Relaxed structures: Ag3AuCd2O8

Biaxial strain was applied to Ag3AuCd2O8 in the (010) plane. Positive strain is tensile. Indices refer to the conventional cell of the ordered crystal (P-1). On the tetragonal axes of the simpler crystal in which Au and Ag aren't told apart, (010) is of the type {101}. The atoms and the rest of the lattice relaxed, so that the only stress is the imposed one.

Ag3AuCd2O8 (P-1), relaxed in r2SCAN (VASP):
{"group": "P-1", "cell": {"a": 5.9, "b": 5.903, "c": 6.51, "alpha": 116.54, "beta": 116.42, "gamma": 90.73}, "sites": [["Ag", "1a", 0, 0, 0], ["Ag", "1c", 0, 0.5, 0], ["Ag", "1g", 0, 0.5, 0.5], ["Au", "1h", 0.5, 0.5, 0.5], ["Cd", "2i", 0.3731, 0.1227, 0.7496], ["O", "2i", 0.015, 0.7259, 0.3481], ["O", "2i", 0.2242, 0.8291, 0.8515], ["O", "2i", 0.3314, 0.1252, 0.35], ["O", "2i", 0.3742, 0.481, 0.1514]]}

Ag3AuCd2O8 (P-1), -1.2% biaxial strain in the (010) plane, relaxed in r2SCAN (VASP):
{"group": "P-1", "cell": {"a": 5.829, "b": 5.937, "c": 6.432, "alpha": 115.82, "beta": 116.42, "gamma": 91.02}, "sites": [["Ag", "1a", 0, 0, 0], ["Ag", "1c", 0, 0.5, 0], ["Ag", "1g", 0, 0.5, 0.5], ["Au", "1h", 0.5, 0.5, 0.5], ["Cd", "2i", 0.3727, 0.1219, 0.7495], ["O", "2i", 0.0178, 0.7282, 0.3494], ["O", "2i", 0.2247, 0.8254, 0.8526], ["O", "2i", 0.3346, 0.1282, 0.3525], ["O", "2i", 0.377, 0.4801, 0.149]]}

Ag3AuCd2O8 (P-1), -1.2% biaxial strain in the (010) plane, relaxed in PBEsol (GPAW):
{"group": "P-1", "cell": {"a": 5.793, "b": 5.912, "c": 6.417, "alpha": 116.06, "beta": 116.35, "gamma": 90.8}, "sites": [["Ag", "1a", 0, 0, 0], ["Ag", "1c", 0, 0.5, 0], ["Ag", "1g", 0, 0.5, 0.5], ["Au", "1h", 0.5, 0.5, 0.5], ["Cd", "2i", 0.372, 0.1217, 0.7493], ["O", "2i", 0.0159, 0.7276, 0.3489], ["O", "2i", 0.2254, 0.8277, 0.8506], ["O", "2i", 0.3343, 0.1226, 0.3503], ["O", "2i", 0.3782, 0.4835, 0.1469]]}

Ag3AuCd2O8 (P-1), -2.4% biaxial strain in the (010) plane, relaxed in r2SCAN (VASP):
{"group": "P-1", "cell": {"a": 5.758, "b": 5.975, "c": 6.354, "alpha": 115.08, "beta": 116.42, "gamma": 91.34}, "sites": [["Ag", "1a", 0, 0, 0], ["Ag", "1c", 0, 0.5, 0], ["Ag", "1g", 0, 0.5, 0.5], ["Au", "1h", 0.5, 0.5, 0.5], ["Cd", "2i", 0.3718, 0.121, 0.7489], ["O", "2i", 0.0207, 0.7303, 0.3504], ["O", "2i", 0.2248, 0.8221, 0.8536], ["O", "2i", 0.3381, 0.1314, 0.3547], ["O", "2i", 0.38, 0.4797, 0.1467]]}

Ag3AuCd2O8 (P-1), -2.4% biaxial strain in the (010) plane, relaxed in PBEsol (GPAW):
{"group": "P-1", "cell": {"a": 5.722, "b": 5.95, "c": 6.339, "alpha": 115.32, "beta": 116.35, "gamma": 91.11}, "sites": [["Ag", "1a", 0, 0, 0], ["Ag", "1c", 0, 0.5, 0], ["Ag", "1g", 0, 0.5, 0.5], ["Au", "1h", 0.5, 0.5, 0.5], ["Cd", "2i", 0.3712, 0.1207, 0.7489], ["O", "2i", 0.0188, 0.7299, 0.35], ["O", "2i", 0.2259, 0.8243, 0.8518], ["O", "2i", 0.3377, 0.126, 0.3527], ["O", "2i", 0.3813, 0.483, 0.1446]]}

Ag3AuCd2O8 (P-1), -3.6% biaxial strain in the (010) plane, relaxed in r2SCAN (VASP):
{"group": "P-1", "cell": {"a": 5.687, "b": 6.014, "c": 6.276, "alpha": 114.32, "beta": 116.42, "gamma": 91.67}, "sites": [["Ag", "1a", 0, 0, 0], ["Ag", "1c", 0, 0.5, 0], ["Ag", "1g", 0, 0.5, 0.5], ["Au", "1h", 0.5, 0.5, 0.5], ["Cd", "2i", 0.3708, 0.1201, 0.7483], ["O", "2i", 0.0234, 0.7323, 0.3512], ["O", "2i", 0.2247, 0.8191, 0.8544], ["O", "2i", 0.3418, 0.1345, 0.3566], ["O", "2i", 0.3833, 0.4796, 0.1446]]}

Ag3AuCd2O8 (P-1), -3.6% biaxial strain in the (010) plane, relaxed in PBEsol (GPAW):
{"group": "P-1", "cell": {"a": 5.652, "b": 5.99, "c": 6.261, "alpha": 114.57, "beta": 116.35, "gamma": 91.43}, "sites": [["Ag", "1a", 0, 0, 0], ["Ag", "1c", 0, 0.5, 0], ["Ag", "1g", 0, 0.5, 0.5], ["Au", "1h", 0.5, 0.5, 0.5], ["Cd", "2i", 0.3702, 0.1196, 0.7482], ["O", "2i", 0.0216, 0.7319, 0.3509], ["O", "2i", 0.2261, 0.8211, 0.8528], ["O", "2i", 0.3413, 0.1293, 0.3549], ["O", "2i", 0.3846, 0.4831, 0.1425]]}

Ag3AuCd2O8 (P-1), -3.6% biaxial strain in the (010) plane, other dimensions held, relaxed in r2SCAN (VASP):
{"group": "P-1", "cell": {"a": 5.687, "b": 5.849, "c": 6.276, "alpha": 115.77, "beta": 116.42, "gamma": 90.7}, "sites": [["Ag", "1a", 0, 0, 0], ["Ag", "1c", 0, 0.5, 0], ["Ag", "1g", 0, 0.5, 0.5], ["Au", "1h", 0.5, 0.5, 0.5], ["Cd", "2i", 0.372, 0.1213, 0.7493], ["O", "2i", 0.026, 0.7363, 0.3558], ["O", "2i", 0.232, 0.822, 0.8575], ["O", "2i", 0.3346, 0.1282, 0.3585], ["O", "2i", 0.3802, 0.4735, 0.1418]]}

Ag3AuCd2O8 (P-1), -3.6% biaxial strain in the (010) plane, other dimensions held, relaxed in PBEsol (GPAW):
{"group": "P-1", "cell": {"a": 5.652, "b": 5.824, "c": 6.261, "alpha": 115.99, "beta": 116.35, "gamma": 90.49}, "sites": [["Ag", "1a", 0, 0, 0], ["Ag", "1c", 0, 0.5, 0], ["Ag", "1g", 0, 0.5, 0.5], ["Au", "1h", 0.5, 0.5, 0.5], ["Cd", "2i", 0.3714, 0.1208, 0.7491], ["O", "2i", 0.0247, 0.7363, 0.3558], ["O", "2i", 0.2335, 0.8239, 0.8564], ["O", "2i", 0.3338, 0.1226, 0.357], ["O", "2i", 0.3814, 0.4764, 0.1394]]}
